Relaxed point defects in MgTe (F-43m)

Each is one defect in a periodic cell, named by the atoms that it adds and removes. Nearby atoms may have rearranged, and its site needn't be the most stable one. Unless it was free, the lattice is the bulk crystal's, which may come from another functional.

Mg in place of one Te atom (Mg28Te26, charge -3, atomic moments summing to 0.3 μB), relaxed in r2SCAN:
54
Lattice="9.6988 0 -9.6988 0 9.6988 -9.6988 9.6988 9.6988 0" pbc="T T T"
Mg 12.723 12.734 -19.227
Te 14.616 14.571 -17.883
Te 17.777 17.791 -17.679
Mg 10.681 12.799 -17.111
Mg 12.769 10.717 -16.891
Mg 9.922 10.07 -16.397
Mg 16.078 12.919 -16.174
Mg 12.886 15.962 -16.193
Mg 19.305 16.102 -16.079
Mg 16.025 19.226 -16.066
Te 11.202 8.098 -14.55
Te 14.525 11.285 -14.566
Te 11.216 14.437 -14.592
Te 7.985 11.087 -14.464
Te 17.719 14.471 -14.493
Te 14.402 17.629 -14.482
Mg 16.209 9.781 -12.961
Mg 12.896 12.895 -12.998
Mg 9.711 3.225 -12.853
Mg 16.085 16.068 -12.866
Mg 9.832 16.211 -12.933
Mg 9.588 9.536 -12.8
Mg 3.222 9.683 -12.841
Te 11.408 4.904 -11.407
Te 4.899 11.371 -11.365
Te 14.59 8.106 -11.349
Te 11.276 11.255 -11.307
Te 17.81 11.294 -11.288
Te 8.138 14.582 -11.338
Te 7.995 7.94 -11.182
Te 14.456 14.481 -11.231
Te 11.255 17.89 -11.211
Mg 6.529 3.203 -9.673
Mg 9.717 6.287 -9.671
Mg 3.211 6.571 -9.669
Mg 6.371 9.689 -9.68
Mg 12.934 9.654 -9.705
Mg 9.698 12.928 -9.696
Mg 6.532 16.216 -9.687
Mg 10.459 0.994 -9.546
Te 11.319 8.016 -8.089
Te 8.075 11.304 -8.084
Te 14.54 11.257 -8.052
Te 11.29 14.558 -8.055
Te 8.138 4.742 -7.995
Te 4.75 8.195 -8.004
Mg 6.492 6.517 -6.583
Mg 3.238 3.231 -6.468
Mg 9.716 9.677 -6.477
Te 4.882 4.887 -4.906
Te 8.109 8.079 -4.856
Te 11.327 11.306 -4.842
Mg 6.516 3.257 -3.278
Mg 3.235 6.539 -3.314

Mg in place of one Te atom (Mg28Te26, charge -5, atomic moments summing to 0.2 μB), relaxed in r2SCAN:
54
Lattice="9.6988 0 -9.6988 0 9.6988 -9.6988 9.6988 9.6988 0" pbc="T T T"
Mg 12.758 12.788 -19.25
Mg 10.588 10.737 -19.187
Te 14.738 14.568 -18.002
Te 17.819 17.876 -17.694
Mg 12.745 10.766 -17.059
Mg 9.924 10.306 -16.349
Mg 16.066 12.941 -16.219
Mg 9.623 6.467 -16.092
Mg 15.942 19.079 -16.034
Te 11.216 8.168 -14.564
Te 14.464 11.349 -14.617
Te 14.283 17.401 -14.605
Te 17.745 14.475 -14.526
Te 7.905 10.89 -14.368
Te 11.057 14.419 -14.423
Mg 12.961 6.639 -13.028
Mg 12.835 12.917 -12.99
Mg 16.187 9.96 -12.934
Mg 16.088 16.102 -12.876
Mg 9.811 16.309 -12.895
Mg 13.027 19.287 -12.945
Mg 9.745 3.253 -12.848
Mg 9.552 9.377 -12.696
Te 11.526 4.887 -11.523
Te 4.973 11.307 -11.445
Te 14.589 8.216 -11.341
Te 11.229 11.246 -11.31
Te 8.122 14.636 -11.338
Te 17.857 11.374 -11.22
Te 14.448 14.459 -11.238
Te 11.303 17.946 -11.22
Te 8.108 7.697 -11.059
Mg 6.469 9.59 -9.794
Mg 3.223 6.579 -9.69
Mg 16.266 6.629 -9.704
Mg 12.893 9.714 -9.66
Mg 9.676 12.95 -9.709
Mg 6.502 3.236 -9.613
Mg 10.182 5.738 -9.207
Te 11.288 8.134 -8.074
Te 4.762 8.234 -8.064
Te 8.055 11.307 -8.119
Te 11.295 14.568 -8.059
Te 14.539 11.251 -7.998
Te 7.938 4.73 -7.826
Mg 10.672 3.287 -7.442
Mg 12.435 5.746 -6.96
Mg 6.439 6.619 -6.552
Mg 9.707 9.738 -6.475
Mg 3.246 3.256 -6.435
Te 4.883 4.937 -4.879
Te 8.068 8.189 -4.816
Te 11.349 11.308 -4.823
Mg 6.559 3.248 -3.313

One interstitial Mg atom (Mg65Te64, charge +2), relaxed in r2SCAN:
129
Lattice="-12.9317 0 12.9317 0 12.9317 12.9317 -12.9317 12.9317 0" pbc="T T T"
Mg -3.232 3.234 0.011
Mg -0.079 0.084 0.081
Mg -6.383 6.387 0.083
Mg -9.694 9.708 0.202
Mg -3.232 0.011 3.233
Mg -6.455 3.234 3.233
Mg -0.009 3.234 3.233
Mg -3.232 6.456 3.234
Mg -9.689 6.462 3.264
Mg -12.938 9.71 3.264
Mg -6.455 9.694 3.268
Mg -9.704 12.943 3.268
Te -4.848 4.85 4.85
Te -14.548 14.55 4.849
Te -8.08 8.085 4.857
Te -11.314 11.318 4.857
Mg -6.384 0.084 6.384
Mg -0.081 6.386 6.385
Mg -3.232 3.234 6.457
Mg -9.69 3.269 6.457
Mg -12.924 6.476 6.473
Mg -6.465 6.468 6.467
Mg -16.132 9.71 6.458
Mg -9.698 9.7 6.477
Mg -3.263 9.693 6.459
Mg -12.931 12.933 6.467
Mg -6.472 12.926 6.475
Mg -9.706 16.137 6.461
Te -8.081 4.858 8.082
Te -11.313 8.085 8.085
Te -4.853 8.084 8.082
Te -14.541 11.317 8.083
Te -8.084 11.314 8.085
Te -17.781 14.548 8.097
Te -11.315 14.545 8.083
Te -14.546 17.784 8.096
Mg -9.696 0.209 9.696
Mg -12.939 3.268 9.706
Mg -6.455 3.268 9.692
Mg -16.134 6.462 9.708
Mg -9.698 6.477 9.699
Mg -3.262 6.461 9.691
Mg -19.195 9.707 9.7
Mg -12.921 9.7 9.699
Mg -6.475 9.7 9.699
Mg -0.199 9.704 9.698
Mg -16.131 12.942 9.693
Mg -9.698 12.923 9.699
Mg -3.264 12.941 9.707
Mg -12.938 16.136 9.691
Mg -6.457 16.136 9.708
Mg -9.696 19.202 9.702
Te -11.315 4.857 11.316
Te -14.542 8.084 11.316
Te -8.084 8.085 11.313
Te -17.749 11.346 11.346
Te -11.313 11.314 11.314
Te -4.854 11.317 11.316
Te -8.082 14.544 11.316
Te -20.985 14.582 11.343
Te -14.545 14.551 11.321
Te -17.779 17.786 11.32
Te -11.34 17.754 11.343
Te -14.576 20.992 11.341
Mg -9.705 3.267 12.94
Mg -12.931 6.467 12.931
Mg -6.472 6.476 12.925
Mg -16.132 9.693 12.941
Mg -9.698 9.7 12.922
Mg -3.262 9.709 12.94
Mg -12.923 12.926 12.925
Mg -6.466 12.932 12.932
Mg -9.69 16.135 12.94
Mg -16.161 16.17 12.93
Mg -19.375 12.957 12.953
Mg -12.947 19.386 12.951
Te -14.548 4.85 14.55
Te -17.78 8.098 14.55
Te -11.316 8.083 14.542
Te -14.547 11.322 14.548
Te -8.082 11.317 14.542
Te -24.232 14.548 14.548
Te -11.319 14.55 14.547
Te -4.848 14.55 14.549
Te -21.009 17.785 14.548
Te -8.094 17.784 14.548
Te -17.781 21.013 14.547
Te -14.545 24.238 14.547
Te -20.982 11.347 14.581
Te -17.772 14.561 14.556
Te -14.551 17.782 14.554
Te -11.337 20.994 14.578
Mg -9.708 6.46 16.133
Mg -12.94 9.691 16.132
Mg -6.457 9.708 16.133
Mg -9.691 12.941 16.132
Mg -16.164 12.932 16.165
Mg -19.399 16.17 16.167
Mg -12.928 16.169 16.164
Mg -16.164 19.404 16.165
Te -11.345 11.345 17.749
Te -20.988 20.99 17.75
Te -14.547 8.097 17.783
Te -17.779 11.323 17.785
Te -8.096 14.549 17.781
Te -21.008 14.552 17.786
Te -14.554 14.559 17.775
Te -24.234 17.784 17.783
Te -17.774 17.781 17.777
Te -11.319 17.787 17.781
Te -14.546 21.014 17.782
Te -17.782 24.236 17.782
Mg -9.7 9.702 19.194
Mg -12.951 12.955 19.378
Mg -16.165 16.168 19.401
Mg -19.378 19.384 19.381
Te -14.578 11.346 20.987
Te -17.782 14.55 21.011
Te -11.342 14.583 20.985
Te -20.987 17.755 20.99
Te -14.548 17.787 21.01
Te -24.228 21.036 21.032
Te -17.751 20.993 20.99
Te -21.032 24.232 21.031
Mg -22.629 22.633 22.63
Te -14.547 14.549 24.233
Te -17.781 17.784 24.235
Te -21.028 21.039 24.232
Te -24.224 24.234 24.226
